Relaxed surfaces of CrGaSiO5 (P-1)

Miller indices refer to the conventional cell with roughly a = 7.3 Å, b = 8.1 Å, c = 5.8 Å, alpha = 90.0°, beta = 101.1°, gamma = 106.0°. A slab's termination, or an adsorbate's site, needn't be the most stable one. Unless it was free, the lattice is the bulk crystal's, which may come from another functional.

A (100) slab (8 Cr, 8 Ga, 40 O and 8 Si atoms), relaxed in r2SCAN:
64
Lattice="5.7546 0 0 0.0681 8.0601 0 0 0 26.688" pbc="T T F"
O 0.781 2.6 7.241
O 3.64 3.425 7.239
O 0.81 7.037 7.202
O 3.682 7.049 7.198
Ga 0.771 0.757 7.505
Ga 3.65 5.269 7.504
O 2.374 1.016 8.431
O 4.907 1.022 8.402
O 2.049 5.009 8.434
O 5.269 4.999 8.396
Si 3.644 0.006 8.453
Cr 2.213 3.014 8.526
Cr 5.086 3.013 8.503
Si 0.775 6.014 8.451
O 0.758 6.877 9.844
O 3.723 7.19 9.839
O 0.752 2.763 9.883
O 3.673 3.276 9.891
Cr 2.241 7.029 11.124
O 2.055 0.971 11.323
Si 0.722 1.909 11.269
Si 3.72 4.097 11.305
Cr 5.12 7.042 11.253
O 5.153 0.952 11.366
O 2.373 5.027 11.376
O 5.032 5.073 11.404
Ga 3.559 1.169 12.545
O 0.896 6.821 12.515
O 3.563 7.305 12.519
O 0.719 2.949 12.551
O 3.786 3.026 12.554
Ga 0.865 4.87 12.599
O 5.003 0.976 14.134
O 2.315 1.053 14.137
Ga 5.229 2.833 14.143
Ga 2.237 7.193 14.089
O 5.293 4.757 14.169
O 2.206 5.241 14.173
O 3.635 3.05 15.322
O 0.729 7.035 15.312
O 3.825 6.989 15.284
Si 2.312 2.093 15.419
O 0.978 3.031 15.365
Cr 3.736 5.02 15.435
Si 5.137 7.965 15.383
Cr 0.861 5.033 15.564
O 5.115 0.726 16.797
O 2.281 1.238 16.805
O 5.133 4.872 16.849
O 2.344 5.185 16.844
Cr 0.82 0.988 18.162
Cr 3.702 0.989 18.185
Si 5.144 3.996 18.235
Si 2.327 6.048 18.237
O 0.66 2.986 18.257
O 3.881 2.98 18.286
O 1.053 7.053 18.254
O 3.588 7.063 18.292
Ga 2.263 3.245 19.183
Ga 5.207 6.793 19.184
O 5.149 0.576 19.449
O 2.253 1.402 19.447
O 2.292 5.025 19.486
O 5.175 5.013 19.49
